Relaxed crystal structures

Ni2SbTe2 (R3m), relaxed in r2SCAN+rVV10:
{"group": "R3m", "cell": {"a": 3.866, "c": 24.693}, "sites": [["Sb", "3a", 0, 0, 0], ["Ni", "3a", 0, 0, 0.3865], ["Ni", "3a", 0, 0, 0.2801], ["Te", "3a", 0, 0, 0.77], ["Te", "3a", 0, 0, 0.5635]]}

Ni2ZrTe2 (P-3m1), relaxed in PBE:
{"group": "P-3m1", "cell": {"a": 4.254, "c": 7.542}, "sites": [["Zr", "1a", 0, 0, 0], ["Ni", "2d", "1/3", "2/3", 0.8757], ["Te", "2d", "1/3", "2/3", 0.2573]]}

Ni2TiTe2 (P-3m1), relaxed in PBE:
{"group": "P-3m1", "cell": {"a": 4.118, "c": 7.457}, "sites": [["Ti", "1a", 0, 0, 0], ["Ni", "2d", "1/3", "2/3", 0.8913], ["Te", "2d", "1/3", "2/3", 0.257]]}

Ni2HfTe2 (P-3m1), relaxed in r2SCAN+rVV10:
{"group": "P-3m1", "cell": {"a": 4.183, "c": 7.111}, "sites": [["Hf", "1a", 0, 0, 0], ["Ni", "2d", "1/3", "2/3", 0.874], ["Te", "2d", "1/3", "2/3", 0.2719]]}

Ni2HfTe2 (P-3m1), relaxed in PBE:
{"group": "P-3m1", "cell": {"a": 4.229, "c": 7.588}, "sites": [["Hf", "1a", 0, 0, 0], ["Ni", "2d", "1/3", "2/3", 0.8782], ["Te", "2d", "1/3", "2/3", 0.2574]]}

Ni2TiTe2 (R-3m), relaxed in r2SCAN+rVV10:
{"group": "R-3m", "cell": {"a": 4.073, "c": 20.875}, "sites": [["Ti", "3b", 0, 0, 0.5], ["Ni", "6c", 0, 0, 0.1277], ["Te", "6c", 0, 0, 0.2575]]}

Ni2TiTe2 (C2/m), relaxed in r2SCAN+rVV10:
{"group": "C2/m", "cell": {"a": 7.481, "b": 3.867, "c": 7.625, "beta": 113.93}, "sites": [["Ni", "4i", 0.3511, 0, 0.1132], ["Ti", "2a", 0, 0, 0], ["Te", "4i", 0.263, 0, 0.7272]]}
